Relaxed crystal structures

K2B11C (I4mm), relaxed in r2SCAN:
{"group": "I4mm", "cell": {"a": 5.943, "c": 8.168}, "sites": [["K", "4b", 0, 0.5, 0.245], ["B", "2a", 0, 0, 0.1517], ["B", "2a", 0, 0, 0.8461], ["B", "8c", 0.1498, 0.1498, 0.9969], ["C", "2a", 0, 0, 0.3492], ["B", "8c", 0.1483, 0.1483, 0.4906], ["B", "2a", 0, 0, 0.6429]]}

LiB6C (Amm2), relaxed in PBE:
{"group": "Amm2", "cell": {"a": 4.439, "b": 8.894, "c": 6.195}, "sites": [["B", "4d", 0, 0.171, 0.162], ["B", "4d", 0, 0.1713, 0.8423], ["B", "4c", 0.2009, 0, 0.2414], ["B", "4c", 0.2004, 0, 0.7625], ["B", "8f", 0.3031, 0.1006, 0.0019], ["C", "2b", 0.5, 0, 0.3917], ["C", "2b", 0.5, 0, 0.6114], ["Li", "4e", 0.5, 0.2375, 0.7337]]}

LiB12C2 (Pm), relaxed in r2SCAN:
{"group": "Pm", "cell": {"a": 5.18, "b": 4.694, "c": 5.291, "beta": 115.48}, "sites": [["B", "1a", 0.331, 0, 0.993], ["B", "1a", 0.9927, 0, 0.33], ["B", "1a", 0.011, 0, 0.6697], ["B", "1a", 0.672, 0, 0.0069], ["B", "2c", 0.2615, 0.1845, 0.2559], ["B", "2c", 0.7412, 0.1844, 0.7443], ["B", "2c", 0.1098, 0.3098, 0.9043], ["B", "2c", 0.8958, 0.3092, 0.0953], ["C", "2c", 0.4996, 0.355, 0.5009], ["Li", "1b", 0.9103, 0.5, 0.4804]]}

AlB12C2 (Cm), relaxed in r2SCAN:
{"group": "Cm", "cell": {"a": 9.762, "b": 5.619, "c": 5.238, "beta": 126.9}, "sites": [["Al", "2a", 0.094, 0, 0.976], ["C", "2a", 0.129, 0, 0.3748], ["C", "2a", 0.8651, 0, 0.5976], ["B", "2a", 0.5004, 0, 0.1623], ["B", "4b", 0.3427, 0.1628, 0.1652], ["B", "2a", 0.5092, 0, 0.8437], ["B", "4b", 0.6668, 0.1626, 0.8328], ["B", "2a", 0.3156, 0, 0.4585], ["B", "4b", 0.064, 0.2407, 0.4183], ["B", "2a", 0.6966, 0, 0.5671], ["B", "4b", 0.9383, 0.2439, 0.5666]]}

BeB11C3 (Cm), relaxed in r2SCAN:
{"group": "Cm", "cell": {"a": 9.845, "b": 5.545, "c": 5.372, "beta": 129.78}, "sites": [["B", "2a", 0, 0, 0], ["C", "2a", 0.1225, 0, 0.3502], ["C", "2a", 0.8885, 0, 0.6529], ["Be", "2a", 0.4947, 0, 0.1157], ["B", "4b", 0.3318, 0.1616, 0.1629], ["C", "2a", 0.5071, 0, 0.8029], ["B", "4b", 0.67, 0.1609, 0.8357], ["B", "2a", 0.3051, 0, 0.4148], ["B", "4b", 0.0652, 0.2406, 0.4346], ["B", "2a", 0.7028, 0, 0.5882], ["B", "4b", 0.9416, 0.2415, 0.5667]]}

K2B11C (P4mm), relaxed in r2SCAN:
{"group": "P4mm", "cell": {"a": 4.206, "c": 8.167}, "sites": [["K", "1a", 0, 0, 0.24], ["K", "1a", 0, 0, 0.742], ["B", "1b", 0.5, 0.5, 0.1494], ["B", "1b", 0.5, 0.5, 0.8442], ["B", "4f", 0.1995, 0.5, 0.9974], ["C", "1b", 0.5, 0.5, 0.3431], ["B", "4f", 0.204, 0.5, 0.4822], ["B", "1b", 0.5, 0.5, 0.6367]]}

Rb2B11C (P4mm), relaxed in r2SCAN:
{"group": "P4mm", "cell": {"a": 4.258, "c": 8.271}, "sites": [["Rb", "1a", 0, 0, 0.24], ["Rb", "1a", 0, 0, 0.7392], ["B", "1b", 0.5, 0.5, 0.1474], ["B", "1b", 0.5, 0.5, 0.8431], ["B", "4f", 0.2007, 0.5, 0.9955], ["C", "1b", 0.5, 0.5, 0.3419], ["B", "4f", 0.2058, 0.5, 0.4808], ["B", "1b", 0.5, 0.5, 0.6341]]}

YB2C2 (P4/mbm), relaxed in PBE:
{"group": "P4/mbm", "cell": {"a": 5.351, "c": 3.571}, "sites": [["Y", "2a", 0, 0, 0], ["B", "4h", 0.3631, 0.8631, 0.5], ["C", "4h", 0.1617, 0.6617, 0.5]]}

BeB11C3 (Cm), relaxed in r2SCAN:
{"group": "Cm", "cell": {"a": 9.565, "b": 5.576, "c": 5.011, "beta": 127.13}, "sites": [["Be", "2a", 0, 0, 0], ["C", "2a", 0.2207, 0, 0.3516], ["C", "2a", 0.9759, 0, 0.6302], ["B", "2a", 0.5861, 0, 0.1144], ["B", "4b", 0.4275, 0.1641, 0.1324], ["C", "2a", 0.5967, 0, 0.8023], ["B", "4b", 0.756, 0.1612, 0.811], ["B", "2a", 0.3959, 0, 0.3984], ["B", "4b", 0.1528, 0.2438, 0.391], ["B", "2a", 0.7845, 0, 0.5264], ["B", "4b", 1.0333, 0.2389, 0.5606]]}

CsRbB11C (P4mm), relaxed in r2SCAN:
{"group": "P4mm", "cell": {"a": 4.3, "c": 8.368}, "sites": [["Rb", "1a", 0, 0, 0.24], ["Cs", "1a", 0, 0, 0.7383], ["B", "1b", 0.5, 0.5, 0.1481], ["B", "1b", 0.5, 0.5, 0.8455], ["B", "4f", 0.2016, 0.5, 0.9985], ["C", "1b", 0.5, 0.5, 0.34], ["B", "4f", 0.2073, 0.5, 0.4767], ["B", "1b", 0.5, 0.5, 0.6302]]}

Rb2B11C (P4mm), relaxed in r2SCAN:
{"group": "P4mm", "cell": {"a": 6.022, "c": 4.133}, "sites": [["Rb", "2c", 0.5, 0, 0], ["B", "1a", 0, 0, 0.1903], ["B", "1a", 0, 0, 0.7914], ["B", "4d", 0.1488, 0.1488, 0.4918], ["C", "1b", 0.5, 0.5, 0.2227], ["B", "1b", 0.5, 0.5, 0.8123], ["B", "4d", 0.352, 0.352, 0.5017]]}
